Relaxed crystal structures

Dy5Ru2Te2 (Cmce), relaxed in r2SCAN:
{"group": "Cmce", "cell": {"a": 15.663, "b": 7.718, "c": 7.672}, "sites": [["Dy", "4a", 0, 0, 0], ["Dy", "16g", 0.1161, 0.1616, 0.3405], ["Ru", "8f", 0, 0.1364, 0.6339], ["Te", "8d", 0.2099, 0, 0]]}

Dy5Ru2Te2 (Cmcm), relaxed in r2SCAN:
{"group": "Cmcm", "cell": {"a": 4.008, "b": 15.344, "c": 15.056}, "sites": [["Dy", "4c", 0, 0.1102, 0.25], ["Dy", "8f", 0, 0.7578, 0.1305], ["Dy", "8f", 0, 0.4671, 0.1254], ["Ru", "4c", 0, 0.3128, 0.25], ["Ru", "4c", 0, 0.9226, 0.25], ["Te", "8f", 0, 0.1195, 0.0366]]}

Dy3GaTe2 (Immm), relaxed in r2SCAN:
{"group": "Immm", "cell": {"a": 4.216, "b": 6.062, "c": 13.174}, "sites": [["Dy", "2a", 0, 0, 0], ["Dy", "4i", 0, 0, 0.35], ["Ga", "2d", 0.5, 0, 0.5], ["Te", "4j", 0.5, 0, 0.1733]]}

Dy3GaTe2 (C2/m), relaxed in r2SCAN:
{"group": "C2/m", "cell": {"a": 7.422, "b": 12.853, "c": 7.524, "beta": 109.2}, "sites": [["Dy", "4i", 0.2227, 0, 0.2238], ["Dy", "8j", 0.2522, 0.3243, 0.2283], ["Ga", "4g", 0, 0.168, 0], ["Te", "2b", 0, 0.5, 0], ["Te", "2c", 0, 0, 0.5], ["Te", "4h", 0, 0.3402, 0.5]]}

DyAgTe2 (P-421m), relaxed in HSEsol:
{"group": "P-42_1m", "cell": {"a": 7.002, "c": 4.647}, "sites": [["Ag", "2a", 0, 0, 0], ["Dy", "2c", 0, 0.5, 0.1935], ["Te", "4e", 0.2021, 0.7021, 0.7093]]}

NaDyO2 (I41/amd), relaxed in r2SCAN:
{"group": "I4_1/amd", "origin": 2, "cell": {"a": 4.588, "c": 10.254}, "sites": [["Dy", "4a", 0, 0.75, 0.125], ["Na", "4b", 0, 0.25, 0.375], ["O", "8e", 0, 0.25, 0.0973]]}
